Pb2HgS2Cl2 (C2/m)

Pb2HgS2Cl2 was built from Pb2HgS2I2 (C2/m; itself a constructed crystal) by replacing I by Cl.

How was it computed?
rev-vdW-DF2: plane-wave DFT (VASP), gave the structure
HSE06: hybrid DFT (VASP), at the rev-vdW-DF2 geometry
r2SCAN+rVV10: meta-GGA DFT (VASP), relaxed for itself

Computing times, on virtual CPUs of a shared Intel Xeon server
Method | k-points | One run
rev-vdW-DF2 (VASP) | 6×6×6 | 3.1 min on 2 CPUs
r2SCAN+rVV10 (VASP) | 6×6×6 | 3.3 min on 16 CPUs
SCAN+rVV10 (VASP) | 6×6×6 | 3.4 min on 8 CPUs
HSE06 (VASP) | 4×4×4 | 8.9 min on 16 CPUs
One run is the wall time to compute the 7-atom cell from scratch, at fixed geometry with those k-points, plus any analysis of its bands, orbitals and charges, which differs between methods.

Spin-orbit coupling is left out of the properties listed below, though the crystal holds Hg and Pb. The formation energy's elemental references include the S8 molecule.

Where are the atoms?
The crystal is monoclinic (C2/m). Its primitive cell in POSCAR format:
Pb2HgS2Cl2
1.0
0 -4.1835 0
-7.0921 2.0917 -0.5572
-1.8019 2.0917 -6.9048
S Cl Hg Pb
2 2 1 2
Direct
0.808 0.7102 0.9057
0.192 0.2898 0.0943
0.5354 0.7418 0.3289
0.4646 0.2582 0.6711
0 0 0
0.8552 0.4239 0.2865
0.1448 0.5761 0.7135

What does the calculation predict?
Property | Method and value
Band gap (eV) | rev-vdW-DF2 gives 1.91, HSE06 gives 2.82, r2SCAN+rVV10 gives 2.30
Formation energy (eV/atom) | rev-vdW-DF2 gives −0.747
Volume per atom (Å³) | rev-vdW-DF2 gives 28.67, r2SCAN+rVV10 gives 28.22
Bulk modulus (GPa) | rev-vdW-DF2 gives 23, r2SCAN+rVV10 gives 25
Shear modulus (GPa) | rev-vdW-DF2 gives 10, r2SCAN+rVV10 gives 11
Debye temperature from elasticity (K) | rev-vdW-DF2 gives 136, r2SCAN+rVV10 gives 145

In rev-vdW-DF2 the gap is indirect; the valence edge is mainly S p.